Relaxed structures from a DFT study of interstitial H in amorphous In-Ga-Zn oxide (In:Ga:Zn = 2:2:1)

They can include metastable forms and reference structures, such as a clean host or a free molecule. Learned potentials proposed many of the starting structures, and made any amorphous part.

A periodic cell (Ga28HIn28O98Zn14, charge -1), relaxed in r2SCAN:
169
Lattice="12.8194 0 0 0 12.8194 0 0 0 12.8194" pbc="T T T"
Zn 3.708 11.774 0.102
O 5.198 2.419 0.345
O 3.465 9.851 0.539
O 10.903 2.273 0.581
In 1.378 9.78 0.607
Ga 11.967 5.209 0.685
O 0.453 6.558 0.721
O 5.42 12.657 0.694
O 10.584 6.46 0.859
O 7.854 7.617 0.899
O 12.216 9.371 0.875
O 2.625 4.072 1.101
Zn 9.038 9.316 1.064
Ga 6.613 11.294 1.092
In 0.281 0.134 1.156
O 8.343 4 1.284
In 2.558 6.229 1.274
O 11.182 11.939 1.464
Ga 11.675 7.763 1.645
O 2.095 11.838 1.562
In 9.187 0.317 1.834
O 3.205 1.592 1.847
In 8.786 5.925 1.885
O 8.309 11.197 1.868
Ga 5.286 1.318 1.981
O 2.142 8.349 2.142
O 5.761 10.073 2.075
O 11.982 4.338 2.246
O 4.876 7.561 2.228
Ga 4.034 9.212 2.233
O 7.159 1.315 2.337
Zn 6.656 8.333 2.346
Ga 11.476 2.557 2.453
O 10.27 8.799 2.473
O 0.167 1.495 2.648
Ga 3.219 3.434 2.745
Ga 2.826 0.052 2.869
Zn 11.32 10.536 2.878
O 9.938 1.685 3.119
O 5.099 2.972 3.149
In 7.375 3.213 3.12
O 3.337 5.458 3.196
O 12.437 7.288 3.319
O 4.609 0.043 3.378
O 7.07 5.458 3.364
Zn 5.25 6.171 3.545
Ga 0.989 8.491 3.618
O 9.809 6.018 3.703
O 0.285 10.181 3.74
Zn 8.216 10.704 3.843
O 7.781 8.793 3.874
O 3.805 10.039 3.964
In 11.905 5.259 4.187
O 2.619 2.698 4.383
O 11.79 3.035 4.432
In 9.803 8.018 4.406
O 10.074 10.802 4.365
O 1.845 12.731 4.375
O 6.82 11.708 4.629
O 8.616 3.691 4.746
In 0.582 1.622 4.794
Ga 2.501 6.069 4.762
Ga 5 11.353 4.766
In 4.622 1.783 4.913
O 2.173 7.888 4.901
O 1.017 5.119 5.113
Ga 8.117 5.461 5.052
O 5.23 7.361 5.139
Ga 0.763 11.407 5.072
In 10.008 2.25 5.218
Ga 3.944 8.72 5.342
O 12.183 12.638 5.263
O 6.663 1.843 5.415
Ga 10.552 11.924 5.743
O 9.164 0.353 5.783
Ga 7.261 0.15 5.865
O 8.494 7.061 5.854
In 6.972 8.558 5.898
O 4.563 12.735 5.937
O 3.615 5.366 6.043
O 11.104 8.412 5.986
O 11.162 5.359 6.134
O 5.254 9.914 6.138
O 6.729 4.932 6.269
In 2.356 3.752 6.379
O 1.341 10.409 6.511
O 0.668 2.625 6.713
O 8.364 9.94 6.707
Zn 6.972 3.178 6.845
O 3.991 2.394 6.863
Zn 11.926 3.829 7.029
O 1.77 0.209 7.069
H 8.733 1.425 7.122
O 10.836 2.293 7.128
In 5.23 6.1 7.101
O 3.37 8.291 7.095
Ga 10.048 9.394 7.167
O 10.962 11.004 7.307
Ga 3.586 0.501 7.363
Ga 1.642 8.777 7.379
In 11.497 6.86 7.468
O 6.962 12.583 7.64
O 8.364 2.077 7.748
O 6.365 7.713 7.815
Ga 1.764 11.478 8.129
O 0.325 7.882 8.289
In 4.717 9.344 8.342
Zn 7.816 10.952 8.3
Zn 0.879 1.452 8.351
O 9.903 7.993 8.43
O 3.699 11.571 8.428
O 2.42 4.232 8.463
O 12.025 5.038 8.711
O 6.277 2.856 8.816
Zn 7.978 7.179 8.813
Ga 7.016 1.095 8.938
In 10.159 1.628 9.012
In 4.165 3.112 9.033
O 1.855 9.819 8.982
O 3.342 1.199 9.119
O 5.195 5.145 9.07
O 6.362 10.14 9.265
In 11.301 11.84 9.308
O 8.488 5.292 9.386
O 0.626 12.417 9.368
Ga 0.868 4.433 9.459
O 9.28 10.74 9.604
O 3.987 7.858 9.749
O 0.367 2.666 9.809
Ga 6.915 4.46 9.944
Ga 0.523 8.998 9.925
O 8.411 0.783 10.088
Ga 4.066 12.497 10.084
O 5.767 0.398 10.231
In 10.51 5.233 10.262
O 11.851 9.961 10.257
In 3.649 5.847 10.454
In 10.047 8.803 10.492
O 10.171 3.101 10.639
O 1.547 5.7 10.558
O 8.217 7.82 10.687
O 11.352 7.105 10.763
Ga 6.089 10.227 11.028
O 3.91 3.706 11.124
O 4.31 10.843 11.074
Zn 1.24 12.799 11.143
In 8.95 11.984 11.31
O 7.199 3.155 11.374
O 6.356 5.662 11.547
O 1.395 8.598 11.526
O 10.992 12.427 11.457
In 12.059 2.483 11.602
Zn 0.34 6.795 11.552
In 3.669 8.659 11.605
O 3.129 0.341 11.653
O 12.011 4.584 11.818
In 6.458 1.148 12
Ga 7.018 7.336 11.971
O 5.803 8.698 12.005
O 7.173 11.2 12.118
Zn 5.602 4.095 12.337
O 9.842 10.017 12.305
O 0.894 1.516 12.439
O 3.582 6.697 12.4
O 0.482 11.438 12.397
In 9.03 2.859 12.473
In 2.966 2.381 12.6
Ga 11.472 10.928 12.557
O 8.432 0.814 12.755

A periodic cell (Ga28HIn28O98Zn14, charge -1), relaxed in HSE06:
169
Lattice="12.8194 0 0 0 12.8194 0 0 0 12.8194" pbc="T T T"
Zn 3.712 11.776 0.105
O 5.197 2.412 0.349
O 3.447 9.847 0.532
O 10.912 2.301 0.555
In 1.371 9.762 0.587
Ga 11.979 5.226 0.685
O 0.486 6.541 0.709
O 5.436 12.652 0.698
O 10.606 6.479 0.867
O 7.863 7.601 0.901
O 12.226 9.374 0.919
O 2.652 4.063 1.102
Zn 9.056 9.305 1.07
Ga 6.624 11.289 1.085
In 0.295 0.134 1.155
O 8.366 4.008 1.26
In 2.558 6.214 1.269
O 11.195 11.949 1.478
O 2.098 11.851 1.565
Ga 11.668 7.777 1.677
In 9.171 0.31 1.847
O 3.211 1.588 1.846
In 8.808 5.918 1.871
O 8.306 11.204 1.88
Ga 5.283 1.31 1.989
O 5.761 10.062 2.042
O 2.147 8.358 2.136
O 11.982 4.338 2.233
O 4.877 7.566 2.231
Ga 4.033 9.211 2.226
O 7.155 1.327 2.336
Zn 6.657 8.333 2.34
Ga 11.468 2.56 2.432
O 10.268 8.803 2.508
O 0.154 1.496 2.633
Ga 3.233 3.426 2.746
Ga 2.827 0.056 2.877
Zn 11.325 10.542 2.909
O 9.943 1.679 3.099
In 7.369 3.231 3.065
O 5.103 2.962 3.153
O 3.334 5.456 3.19
O 7.06 5.45 3.341
O 12.469 7.283 3.311
O 4.605 0.049 3.387
Zn 5.237 6.173 3.537
Ga 1.006 8.5 3.612
O 9.827 6.011 3.669
O 0.289 10.18 3.773
O 7.774 8.79 3.888
Zn 8.211 10.698 3.861
O 3.833 10.03 3.966
In 11.924 5.259 4.164
O 2.63 2.687 4.374
O 11.77 3.038 4.413
In 9.769 7.971 4.41
O 10.064 10.882 4.354
O 1.824 12.745 4.368
O 8.588 3.682 4.7
O 6.819 11.712 4.656
In 0.564 1.634 4.767
Ga 2.5 6.062 4.76
Ga 5.006 11.343 4.795
In 4.625 1.768 4.916
O 2.187 7.88 4.885
Ga 8.05 5.426 5.043
O 1.031 5.088 5.071
O 5.225 7.345 5.147
Ga 0.761 11.422 5.087
In 9.989 2.271 5.199
Ga 3.95 8.709 5.341
O 12.191 12.656 5.293
O 6.641 1.825 5.453
O 9.163 0.388 5.797
O 8.457 7.016 5.826
Ga 10.55 11.958 5.751
Ga 7.266 0.152 5.891
In 6.963 8.532 5.904
O 4.541 12.725 5.941
O 11.056 8.42 5.968
O 3.589 5.373 6.065
O 11.212 5.414 6.105
O 5.261 9.893 6.144
O 6.692 4.897 6.267
In 2.36 3.73 6.362
O 1.336 10.438 6.529
O 0.653 2.627 6.677
O 8.338 9.91 6.715
O 3.995 2.399 6.854
Zn 6.933 3.151 6.877
Zn 11.924 3.857 6.992
O 1.789 0.23 7.105
H 8.726 1.447 7.132
O 10.782 2.369 7.111
In 5.221 6.077 7.1
O 3.36 8.314 7.092
Ga 10.032 9.406 7.161
O 10.923 11.019 7.306
Ga 3.601 0.51 7.382
Ga 1.643 8.81 7.384
In 11.504 6.889 7.455
O 6.972 12.588 7.665
O 8.354 2.078 7.772
O 6.356 7.681 7.81
Ga 1.779 11.497 8.153
Zn 0.803 1.449 8.321
O 0.325 7.899 8.267
In 4.72 9.316 8.345
Zn 7.797 10.934 8.307
O 2.407 4.19 8.441
O 9.907 7.997 8.418
O 3.702 11.571 8.452
O 12.026 5.055 8.693
Zn 7.985 7.175 8.822
O 6.274 2.855 8.854
Ga 7.035 1.094 8.97
In 10.176 1.632 8.996
In 4.162 3.127 9.036
O 1.851 9.829 8.987
O 3.445 1.198 9.13
O 5.178 5.142 9.076
O 6.344 10.114 9.271
In 11.289 11.851 9.311
Ga 0.866 4.434 9.429
O 8.492 5.288 9.405
O 0.623 12.42 9.374
O 9.264 10.737 9.616
O 0.352 2.677 9.798
O 3.978 7.86 9.76
Ga 0.517 9.008 9.913
Ga 6.922 4.454 9.962
O 8.439 0.805 10.107
Ga 4.105 12.493 10.098
In 10.524 5.231 10.241
O 11.837 9.956 10.197
O 5.819 0.361 10.276
O 1.554 5.701 10.518
In 3.643 5.854 10.457
In 10.055 8.807 10.487
O 10.19 3.111 10.635
O 8.23 7.823 10.69
O 11.343 7.098 10.75
Ga 6.098 10.218 11.035
O 3.899 3.709 11.131
O 4.329 10.843 11.096
Zn 1.238 12.792 11.149
In 8.945 11.99 11.299
O 7.207 3.153 11.395
O 6.37 5.656 11.545
Zn 0.345 6.78 11.538
O 1.383 8.598 11.512
O 10.974 12.398 11.469
O 3.13 0.34 11.65
In 12.079 2.519 11.601
In 3.678 8.656 11.612
O 12.015 4.605 11.816
In 6.467 1.161 12.026
Ga 7.032 7.33 11.967
O 5.806 8.678 11.99
O 7.204 11.162 12.125
Zn 5.585 4.091 12.325
O 9.871 9.986 12.314
O 0.892 1.519 12.436
O 3.567 6.698 12.397
O 0.472 11.43 12.411
In 9.045 2.844 12.455
In 2.974 2.37 12.606
Ga 11.456 10.946 12.598
O 8.433 0.814 12.771
